Relaxed surfaces of In2Rh2Sn (P3m1)

Miller indices refer to the conventional cell with roughly a = 4.5 Å, c = 5.4 Å. A slab's termination, or an adsorbate's site, needn't be the most stable one. Unless it was free, the lattice is the bulk crystal's, which may come from another functional.

A (0001) slab (4 In, 4 Rh and 2 Sn atoms), relaxed in r2SCAN with the first 5 atoms held:
10
Lattice="4.4992 0 0 -2.2496 3.8965 0 0 0 23.5991" pbc="T T F"
In 0 2.598 5.915
Rh 2.25 1.299 7.018
In 0 0 7.735
Rh 0 2.598 8.682
Sn 2.25 1.299 9.72
In 0 2.598 11.416
Rh 2.25 1.299 12.388
In 0 0 13.273
Rh 0 2.598 14.166
Sn 2.25 1.299 15.109

A (0001) slab (4 In, 4 Rh and 2 Sn atoms), relaxed in r2SCAN with the first 5 atoms held:
10
Lattice="4.4992 0 0 -2.2496 3.8965 0 0 0 23.5991" pbc="T T F"
Sn 2.25 1.299 5.975
Rh 0 2.598 6.937
In 0 0 7.827
Rh 2.25 1.299 8.668
In 0 2.598 9.72
Sn 2.25 1.299 11.414
Rh 0 2.598 12.389
In 0 0 13.374
Rh 2.25 1.299 14.095
In 0 2.598 15.183

A (0001) slab with H added as an adsorbate (1 H, 12 In, 12 Rh and 6 Sn atoms), relaxed in r2SCAN with the first 15 atoms held:
31
Lattice="0 7.7929 0 -6.7489 3.8965 0 0 0 23.5991" pbc="T T F"
Sn -2.25 1.299 5.975
Sn -4.499 5.195 5.975
Sn 0 5.195 5.975
Rh -4.499 2.598 6.937
Rh 0 2.598 6.937
Rh -2.25 6.494 6.937
In 0 0 7.827
In -2.25 3.896 7.827
In -4.499 7.793 7.827
Rh -2.25 1.299 8.668
Rh -4.499 5.195 8.668
Rh 0 5.195 8.668
In -4.499 2.598 9.72
In 0 2.598 9.72
In -2.25 6.494 9.72
Sn -2.237 1.306 11.412
Sn -4.495 5.196 11.414
Sn -6.747 9.095 11.414
Rh -4.477 2.59 12.385
Rh -0.005 2.595 12.39
Rh -2.245 6.517 12.385
In -0.006 0.011 13.369
In -2.244 3.886 13.369
In -4.492 7.797 13.355
Rh -4.496 5.191 14.115
Rh -0.002 5.201 14.115
Rh -2.268 9.081 14.237
In -2.252 6.438 15.174
In -6.667 6.541 15.183
In -4.549 10.417 15.174
H -1.862 1.523 15.802

A (0001) slab with H added as an adsorbate (1 H, 12 In, 12 Rh and 6 Sn atoms), relaxed in r2SCAN with the first 15 atoms held:
31
Lattice="0 7.7929 0 -6.7489 3.8965 0 0 0 23.5991" pbc="T T F"
In -4.499 2.598 5.915
In 0 2.598 5.915
In -2.25 6.494 5.915
Rh -2.25 1.299 7.018
Rh -4.499 5.195 7.018
Rh 0 5.195 7.018
In 0 0 7.735
In -2.25 3.896 7.735
In -4.499 7.793 7.735
Rh -4.499 2.598 8.682
Rh 0 2.598 8.682
Rh -2.25 6.494 8.682
Sn -2.25 1.299 9.72
Sn -4.499 5.195 9.72
Sn 0 5.195 9.72
In -4.503 2.605 11.413
In -0.008 2.597 11.413
In -2.237 6.487 11.404
Rh -4.491 5.206 12.386
Rh -0.003 5.197 12.412
Rh -2.254 9.08 12.386
In -4.496 7.791 13.204
In -2.249 3.913 13.259
In -0.013 7.784 13.259
Rh -4.497 2.614 14.187
Rh -0.013 2.588 14.187
Rh -2.288 6.516 14.273
Sn -2.271 1.341 15.102
Sn -4.546 5.193 15.102
Sn -6.643 9.031 15.133
H -1.723 6.19 15.764

A (0001) slab with S added as an adsorbate (12 In, 12 Rh, 1 S and 6 Sn atoms), relaxed in r2SCAN with the first 15 atoms held:
31
Lattice="0 7.7929 0 -6.7489 3.8965 0 0 0 23.5991" pbc="T T F"
Sn -2.25 1.299 5.975
Sn -4.499 5.195 5.975
Sn 0 5.195 5.975
Rh -4.499 2.598 6.937
Rh 0 2.598 6.937
Rh -2.25 6.494 6.937
In 0 0 7.827
In -2.25 3.896 7.827
In -4.499 7.793 7.827
Rh -2.25 1.299 8.668
Rh -4.499 5.195 8.668
Rh 0 5.195 8.668
In -4.499 2.598 9.72
In 0 2.598 9.72
In -2.25 6.494 9.72
Sn -4.494 5.192 11.367
Sn -6.743 9.09 11.41
Sn -2.245 9.088 11.41
Rh -0.021 2.61 12.366
Rh -2.223 6.489 12.423
Rh -4.482 10.37 12.423
In -2.27 3.908 13.358
In -4.478 7.802 13.351
In -6.745 11.666 13.351
Rh -4.61 5.259 14.013
Rh -6.71 9.089 14.124
Rh -2.228 9.059 14.124
In -0.098 2.654 15.182
In -2.136 6.47 15.299
In -4.422 10.304 15.299
S -3.991 4.902 16.315

A (0001) slab with S added as an adsorbate (12 In, 12 Rh, 1 S and 6 Sn atoms), relaxed in r2SCAN with the first 15 atoms held:
31
Lattice="0 7.7929 0 -6.7489 3.8965 0 0 0 23.5991" pbc="T T F"
Sn -2.25 1.299 5.975
Sn -4.499 5.195 5.975
Sn 0 5.195 5.975
Rh -4.499 2.598 6.937
Rh 0 2.598 6.937
Rh -2.25 6.494 6.937
In 0 0 7.827
In -2.25 3.896 7.827
In -4.499 7.793 7.827
Rh -2.25 1.299 8.668
Rh -4.499 5.195 8.668
Rh 0 5.195 8.668
In -4.499 2.598 9.72
In 0 2.598 9.72
In -2.25 6.494 9.72
Sn -4.499 5.195 11.315
Sn -2.25 1.299 11.42
Sn 0 5.195 11.42
Rh -0.032 2.616 12.407
Rh -2.218 6.512 12.407
Rh -4.499 10.354 12.407
In -2.235 3.888 13.371
In -4.499 7.809 13.371
In -0.014 7.785 13.371
Rh -4.499 5.195 13.886
Rh -2.25 1.299 14.168
Rh 0 5.195 14.168
In -0.013 2.605 15.289
In -2.237 6.501 15.289
In -4.499 10.376 15.289
S -4.499 5.195 16.304
